Relaxed crystal structures

Zn(IO3)2 (P21), relaxed in r2SCAN+U:
{"group": "P2_1", "cell": {"a": 5.494, "b": 5.173, "c": 9.421, "beta": 90.46}, "sites": [["Zn", "2a", 0.2312, 0, 0.2449], ["I", "2a", 0.2698, 0.0861, 0.8995], ["I", "2a", 0.2629, 0.567, 0.5669], ["O", "2a", -0.0128, 0.7311, 0.625], ["O", "2a", 0.0926, 0.2834, 0.7761], ["O", "2a", 0.1507, 0.21, 0.066], ["O", "2a", 0.3379, 0.7781, 0.419], ["O", "2a", 0.4467, 0.7687, 0.1037], ["O", "2a", 0.4704, 0.7174, 0.6947]]}
